Relaxed structures from a DFT study of interstitial O in AlN (P63mc)

They can include metastable forms, forms that only their symmetry keeps from distorting, and reference structures, such as a clean host or a free molecule. Many lattices were held, and may come from another functional. Learned potentials proposed many of the starting structures, and made any amorphous part.

A supercell with the defect (36 Al, 36 N and 1 O atoms), relaxed in r2SCAN:
73
Lattice="-7.7678 -2.6908 -4.9789 7.7678 2.6908 -4.9789 4.6607 -8.0725 4.9789" pbc="T T T"
N -1.554 -0.896 -8.067
N 1.544 -0.891 -8.059
Al 0.001 -1.768 -7.449
N 1.591 -4.501 -5.562
N 4.687 -4.479 -5.561
N -3.108 -1.756 -5.607
N -0.009 -1.769 -5.567
N 3.08 -1.786 -5.554
N 4.64 0.907 -5.555
N -1.555 -4.481 -5.548
Al -3.167 -3.555 -5.112
Al 1.57 -6.286 -4.963
Al 4.659 -6.287 -4.98
Al 0.043 -3.569 -5.05
Al 3.124 -3.579 -4.976
N 6.353 -1.874 -5.03
Al -1.564 -0.894 -4.972
Al 1.539 -0.885 -4.972
Al 6.205 1.783 -4.984
Al 4.626 -0.88 -4.933
N -3.21 -3.53 -3.269
N -1.543 -6.299 -3.152
N 0.027 -3.583 -3.151
N -4.639 -6.269 -3.073
N 1.555 -6.281 -3.066
N 4.654 -6.285 -3.082
N 7.766 -6.276 -3.079
N 3.11 -3.594 -3.083
N -1.564 -0.908 -3.07
N 1.526 -0.893 -3.077
Al -1.605 -4.454 -2.956
N 6.224 -3.635 -2.981
N 4.616 -0.874 -3.018
N 7.819 -0.882 -2.981
Al -3.084 -7.161 -2.49
Al -0.009 -7.166 -2.493
Al 3.106 -7.181 -2.484
Al 6.213 -7.171 -2.49
Al -4.653 -4.465 -2.498
Al 1.547 -4.484 -2.495
Al 4.643 -4.505 -2.47
Al 7.798 -4.503 -2.464
Al -3.12 -1.818 -2.496
Al -0.016 -1.815 -2.491
Al 3.07 -1.802 -2.502
Al 6.208 -1.789 -2.524
Al 9.364 -1.803 -2.463
Al 4.646 0.928 -2.503
O -2.081 -4.183 -1.305
N -1.553 -9.87 -0.587
N 0.007 -7.194 -0.589
N 3.107 -7.176 -0.584
N 6.208 -7.166 -0.589
N 1.577 -4.483 -0.588
N 4.651 -4.501 -0.587
N 7.799 -4.492 -0.585
N 10.882 -4.493 -0.589
N -0.007 -1.818 -0.584
N 3.065 -1.814 -0.624
Al 6.224 -3.627 -0.07
Al 0.007 -8.981 0.001
Al 1.555 -6.279 -0.001
Al 4.655 -6.284 0.013
Al 7.76 -6.275 0.007
Al 3.125 -3.585 0.003
Al 1.545 -0.896 0.001
Al -1.524 -6.397 0.116
Al 0.117 -3.552 0.114
N 1.561 -6.278 1.899
N 4.657 -6.274 1.911
N 7.749 -6.266 1.899
Al 3.11 -7.183 2.492
Al 6.208 -7.176 2.492

A supercell with the defect (36 Al, 36 N and 1 O atoms), relaxed in HSE06:
73
Lattice="-7.7678 -2.6908 -4.9789 7.7678 2.6908 -4.9789 4.6607 -8.0725 4.9789" pbc="T T T"
N -1.554 -0.896 -8.067
N 1.544 -0.891 -8.059
Al 0.001 -1.768 -7.449
N 1.591 -4.501 -5.562
N 4.688 -4.479 -5.56
N -3.108 -1.756 -5.607
N -0.009 -1.769 -5.567
N 3.08 -1.786 -5.555
N 4.64 0.907 -5.555
N -1.555 -4.481 -5.549
Al -3.167 -3.555 -5.111
Al 0.042 -3.57 -5.05
Al 1.57 -6.286 -4.963
Al 4.659 -6.287 -4.98
Al 3.125 -3.58 -4.976
N 6.351 -1.873 -5.045
Al -1.564 -0.895 -4.972
Al 1.538 -0.885 -4.973
Al 6.206 1.783 -4.984
Al 4.622 -0.877 -4.931
N -3.209 -3.531 -3.268
N -1.544 -6.298 -3.151
N 0.026 -3.584 -3.15
N -4.639 -6.269 -3.073
N 1.555 -6.281 -3.065
N 4.654 -6.284 -3.082
N 7.766 -6.276 -3.079
N 3.11 -3.594 -3.083
N -1.564 -0.908 -3.07
N 1.526 -0.893 -3.078
Al -1.606 -4.453 -2.951
N 6.224 -3.634 -2.981
N 4.616 -0.874 -3.019
N 7.818 -0.882 -2.981
Al -3.084 -7.161 -2.49
Al -0.009 -7.166 -2.494
Al 3.107 -7.181 -2.484
Al 6.213 -7.171 -2.491
Al -4.652 -4.465 -2.499
Al 1.548 -4.484 -2.496
Al 4.643 -4.505 -2.47
Al 7.799 -4.503 -2.464
Al -3.12 -1.818 -2.497
Al -0.015 -1.815 -2.492
Al 3.07 -1.802 -2.502
Al 6.207 -1.789 -2.524
Al 9.364 -1.804 -2.464
Al 4.646 0.929 -2.503
O -2.074 -4.186 -1.294
N -1.553 -9.87 -0.587
N 0.007 -7.194 -0.589
N 3.107 -7.177 -0.584
N 6.208 -7.166 -0.589
N 1.578 -4.483 -0.588
N 4.651 -4.501 -0.587
N 7.799 -4.491 -0.584
N 10.882 -4.493 -0.589
N -0.007 -1.818 -0.583
N 3.065 -1.814 -0.624
Al 6.224 -3.626 -0.07
Al 0.007 -8.981 0.001
Al 1.555 -6.279 -0.002
Al 4.655 -6.284 0.012
Al 7.76 -6.274 0.006
Al 3.125 -3.585 0.003
Al 1.545 -0.896 0.001
Al -1.523 -6.396 0.117
Al 0.116 -3.554 0.115
N 1.562 -6.278 1.899
N 4.658 -6.274 1.911
N 7.749 -6.267 1.898
Al 3.11 -7.183 2.491
Al 6.208 -7.176 2.492

A supercell with the defect (36 Al, 36 N and 1 O atoms), relaxed in PBEsol:
73
Lattice="-7.7678 -2.6908 -4.9789 7.7678 2.6908 -4.9789 4.6607 -8.0725 4.9789" pbc="T T T"
N -1.554 -0.896 -8.068
N 1.546 -0.892 -8.057
Al 0 -1.767 -7.45
N 1.594 -4.504 -5.562
N 4.688 -4.479 -5.561
N -3.107 -1.753 -5.607
N -0.01 -1.767 -5.566
N 3.08 -1.785 -5.551
N 4.639 0.906 -5.552
N -1.554 -4.481 -5.544
Al -3.169 -3.554 -5.122
Al 0.047 -3.569 -5.055
Al 1.572 -6.287 -4.962
Al 4.659 -6.287 -4.981
Al 3.126 -3.58 -4.977
N 6.344 -1.869 -5.04
Al -1.564 -0.895 -4.969
Al 1.537 -0.883 -4.972
Al 6.206 1.783 -4.985
Al 4.62 -0.876 -4.923
N -3.213 -3.53 -3.273
N -1.542 -6.302 -3.154
N 0.031 -3.583 -3.154
N -4.639 -6.268 -3.071
N 1.557 -6.282 -3.063
N 4.655 -6.285 -3.082
N 7.767 -6.277 -3.077
N 3.111 -3.595 -3.083
N -1.565 -0.909 -3.067
N 1.524 -0.892 -3.077
Al -1.603 -4.454 -2.972
N 6.225 -3.632 -2.978
N 4.614 -0.873 -3.009
N 7.817 -0.883 -2.978
Al -3.082 -7.161 -2.491
Al -0.009 -7.166 -2.493
Al 3.108 -7.181 -2.483
Al 6.214 -7.171 -2.49
Al -4.649 -4.465 -2.495
Al 1.548 -4.484 -2.496
Al 4.642 -4.505 -2.471
Al 7.801 -4.503 -2.465
Al -3.119 -1.822 -2.492
Al -0.016 -1.817 -2.491
Al 3.066 -1.804 -2.503
Al 6.207 -1.788 -2.523
Al 9.366 -1.805 -2.465
Al 4.646 0.933 -2.504
O -2.086 -4.179 -1.311
N -1.552 -9.87 -0.585
N 0.008 -7.194 -0.589
N 3.108 -7.177 -0.583
N 6.207 -7.165 -0.589
N 1.578 -4.483 -0.588
N 4.65 -4.502 -0.587
N 7.802 -4.492 -0.585
N 10.883 -4.493 -0.589
N -0.007 -1.817 -0.584
N 3.061 -1.816 -0.625
Al 6.225 -3.629 -0.075
Al 0.007 -8.982 0.003
Al 1.555 -6.279 -0.003
Al 4.655 -6.284 0.014
Al 7.759 -6.274 0.007
Al 3.125 -3.585 0.005
Al 1.544 -0.897 0.002
Al -1.524 -6.396 0.116
Al 0.117 -3.552 0.114
N 1.563 -6.278 1.897
N 4.657 -6.274 1.913
N 7.747 -6.266 1.899
Al 3.11 -7.184 2.492
Al 6.208 -7.176 2.494

A supercell with the defect (36 Al, 36 N and 1 O atoms), relaxed in RPBE:
73
Lattice="-7.7678 -2.6908 -4.9789 7.7678 2.6908 -4.9789 4.6607 -8.0725 4.9789" pbc="T T T"
N -1.554 -0.896 -8.069
N 1.545 -0.891 -8.057
Al 0 -1.765 -7.449
N 1.595 -4.504 -5.562
N 4.688 -4.479 -5.562
N -3.107 -1.751 -5.608
N -0.011 -1.766 -5.566
N 3.079 -1.785 -5.551
N 4.638 0.906 -5.551
N -1.554 -4.481 -5.543
Al -3.17 -3.554 -5.124
Al 0.049 -3.568 -5.056
Al 1.572 -6.287 -4.961
Al 4.659 -6.287 -4.981
Al 3.126 -3.58 -4.977
N 6.35 -1.872 -5.028
Al -1.565 -0.894 -4.969
Al 1.537 -0.882 -4.972
Al 6.205 1.783 -4.986
Al 4.622 -0.878 -4.922
N -3.215 -3.528 -3.276
N -1.542 -6.303 -3.155
N 0.032 -3.582 -3.154
N -4.638 -6.268 -3.071
N 1.556 -6.282 -3.063
N 4.655 -6.285 -3.083
N 7.767 -6.276 -3.077
N 3.111 -3.595 -3.083
N -1.566 -0.909 -3.066
N 1.523 -0.892 -3.077
Al -1.602 -4.455 -2.979
N 6.224 -3.634 -2.974
N 4.615 -0.874 -3.008
N 7.819 -0.882 -2.975
Al -3.082 -7.16 -2.491
Al -0.009 -7.166 -2.494
Al 3.107 -7.182 -2.483
Al 6.214 -7.171 -2.491
Al -4.65 -4.465 -2.495
Al 1.548 -4.484 -2.496
Al 4.641 -4.506 -2.47
Al 7.802 -4.504 -2.464
Al -3.119 -1.822 -2.493
Al -0.016 -1.817 -2.492
Al 3.065 -1.804 -2.504
Al 6.207 -1.789 -2.523
Al 9.368 -1.805 -2.464
Al 4.646 0.933 -2.505
O -2.082 -4.182 -1.314
N -1.553 -9.87 -0.585
N 0.007 -7.193 -0.59
N 3.107 -7.177 -0.582
N 6.207 -7.165 -0.589
N 1.577 -4.483 -0.589
N 4.649 -4.502 -0.586
N 7.803 -4.492 -0.584
N 10.883 -4.493 -0.589
N -0.007 -1.817 -0.584
N 3.06 -1.817 -0.625
Al 6.225 -3.631 -0.076
Al 0.007 -8.981 0.002
Al 1.554 -6.279 -0.003
Al 4.654 -6.284 0.014
Al 7.759 -6.274 0.007
Al 3.125 -3.585 0.005
Al 1.544 -0.896 0.002
Al -1.524 -6.399 0.118
Al 0.119 -3.55 0.115
N 1.562 -6.278 1.897
N 4.657 -6.273 1.914
N 7.747 -6.266 1.899
Al 3.11 -7.184 2.491
Al 6.208 -7.176 2.494
